Relaxed structures: F-43m ZnSe(110) on Pm-3m ScF3(110)

1 cell of ZnSe(110) on 1 of ScF3(110), with [1-10] along [001]; the film is strained by +1.0% and +1.0% in the plane and −0.6% along its normal. The learned potential PET-MAD placed the film on the substrate, for up to three pairs of terminations. DFT then relaxed up to 6 Å on each side of the interface, with the rest of the substrate held and the rest of the film rigid, and the same atoms of each slab alone.

The interface (21 F, 7 Sc, 10 Se and 10 Zn atoms), relaxed in r2SCAN+rVV10:
48
Lattice="4.0316 0 0 0 5.7015 0 0 0 53.76" pbc="T T F"
F 0 0.717 7.367
Sc 0.005 0.013 9.055
F 2.02 5.467 9.084
F 4.031 4.084 10.286
F 0.001 1.382 10.459
Sc 0.003 2.854 11.846
F 2.018 2.851 11.871
F 0 1.425 13.262
F 0 4.276 13.262
Sc 0 0 14.688
F 2.016 0 14.688
F 0 1.425 16.113
F 0 4.276 16.113
Sc 0 2.851 17.538
F 2.016 2.851 17.538
F 0 1.425 18.964
F 0 4.276 18.964
Sc 0 0 20.389
F 2.016 0 20.389
F 0 1.425 21.814
F 0 4.276 21.814
Sc 4.029 2.844 23.233
F 2.013 2.877 23.226
F 3.975 1.301 24.525
F 0.037 4.093 24.807
F 2.017 5.61 25.851
Sc 4.025 0.004 26.028
F 0.449 1.448 27.273
Se 3.308 4.157 28.322
Zn 1.253 2.794 28.581
Zn 3.395 5.535 30.341
Se 1.38 1.238 30.423
Zn 1.375 2.702 32.387
Se 3.391 4.108 32.353
Se 1.377 1.246 34.349
Zn 3.393 5.537 34.349
Zn 1.377 2.686 36.332
Se 3.392 4.097 36.332
Se 1.377 1.246 38.316
Zn 3.393 5.537 38.316
Zn 1.377 2.686 40.299
Se 3.392 4.097 40.299
Se 1.377 1.264 42.297
Zn 3.395 5.546 42.257
Se 3.393 4.096 44.248
Zn 1.379 2.68 44.333
Zn 3.39 0.25 45.763
Se 1.376 1.367 46.382

The strained slab of F-43m ZnSe(110) alone (10 Se and 10 Zn atoms), relaxed in r2SCAN+rVV10:
20
Lattice="4.0316 0 0 0 5.7015 0 0 0 32" pbc="T T F"
Se 3.392 4.188 6.941
Zn 1.374 3.079 7.563
Zn 3.396 5.505 8.988
Se 1.378 1.221 9.078
Se 3.395 4.092 11.028
Zn 1.38 2.673 11.067
Se 1.378 1.221 13.025
Zn 3.394 5.512 13.025
Zn 1.378 2.661 15.009
Se 3.394 4.072 15.009
Se 1.378 1.221 16.992
Zn 3.394 5.512 16.992
Zn 1.378 2.661 18.976
Se 3.394 4.072 18.976
Zn 3.396 5.521 20.933
Se 1.379 1.239 20.973
Se 3.394 4.071 22.925
Zn 1.381 2.655 23.01
Zn 3.391 0.225 24.439
Se 1.377 1.342 25.059
